Relaxed crystal structures

KSbSe2 (C2/c), relaxed in r2SCAN+rVV10:
{"group": "C2/c", "cell": {"a": 9.038, "b": 9.294, "c": 8.059, "beta": 130.55}, "sites": [["K", "4e", 0, 0.6063, 0.25], ["Sb", "4e", 0, 0.1571, 0.25], ["Se", "8f", 0.2382, 0.3302, 0.2772]]}

LiAl2SbSe2 (I-4m2), relaxed in r2SCAN+rVV10:
{"group": "I-4m2", "cell": {"a": 4.1, "c": 17.774}, "sites": [["Li", "2a", 0, 0, 0], ["Al", "4e", 0, 0, 0.3405], ["Sb", "2d", 0, 0.5, 0.75], ["Se", "4f", 0, 0.5, 0.0833]]}

MgGaSbSe (Pmn21), relaxed in PBE:
{"group": "Pmn2_1", "cell": {"a": 4.327, "b": 8.627, "c": 6.165}, "sites": [["Ga", "2a", 0, 0.1181, 0], ["Mg", "2a", 0, 0.615, 0.0485], ["Sb", "2a", 0, 0.8665, 0.7509], ["Se", "2a", 0, 0.3742, 0.7889]]}

Zn2Al3Sb3Se2 (Imm2), relaxed in r2SCAN+rVV10:
{"group": "Imm2", "cell": {"a": 4.242, "b": 21.014, "c": 5.924}, "sites": [["Al", "2a", 0, 0, 0], ["Al", "4d", 0, 0.3942, 0.0111], ["Zn", "4d", 0, 0.203, 0.0485], ["Sb", "2b", 0, 0.5, 0.7638], ["Sb", "4d", 0, 0.1077, 0.7715], ["Se", "4d", 0, 0.2963, 0.7855]]}
